Relaxed point defects in LiIn5Rh6 (C2/m)

Each is one defect in a periodic cell, named by the atoms that it adds and removes. Nearby atoms may have rearranged, and its site needn't be the most stable one. Unless it was free, the lattice is the bulk crystal's, which may come from another functional.

One Li vacancy (In20Li3Rh24), relaxed in r2SCAN:
47
Lattice="6.716 0 6.7212 2.2342 6.3572 -6.7207 -4.4684 0 13.4414" pbc="T T T"
Rh 4.478 4.805 -2.265
Rh 2.238 1.595 -0.003
In 0 3.161 0
Li 4.475 3.179 0
Rh 2.237 4.772 -0.003
In 2.156 0 2.176
In 2.302 3.178 2.188
In 6.65 3.176 2.203
Rh 0.001 1.629 2.263
Rh 0.004 4.741 2.257
Rh 4.477 4.801 2.263
In -0.059 0 4.523
Rh 2.243 1.552 4.456
Rh 6.715 1.629 4.458
In 0.066 3.176 4.518
In 4.414 3.178 4.533
Rh 6.712 4.741 4.464
Rh 2.239 4.801 4.458
Li -2.234 0 6.721
In 2.246 0 6.721
Rh 0.003 1.585 6.718
Rh 4.478 1.595 6.724
In -2.234 3.196 6.721
Li 2.241 3.179 6.721
Rh 0.004 4.763 6.718
Rh 4.479 4.772 6.724
In -0.058 0 8.92
In 4.563 0 8.894
In 0.068 3.179 8.909
In 4.416 3.181 8.924
Rh -2.231 1.616 8.978
Rh 2.243 1.556 8.984
Rh -2.233 4.729 8.983
Rh 2.238 4.805 8.986
In 2.306 0 11.243
Rh 0.005 1.556 11.178
Rh 4.478 1.616 11.185
In -2.169 3.181 11.239
Rh 4.48 4.729 11.179
In -2.316 0 11.268
In 2.18 3.179 11.254
In 0.002 0 13.442
Rh 2.245 1.585 13.444
Rh 2.243 4.763 13.445
In 2.306 0 15.639
Rh 0.004 1.552 15.707
In 0.092 0 17.986
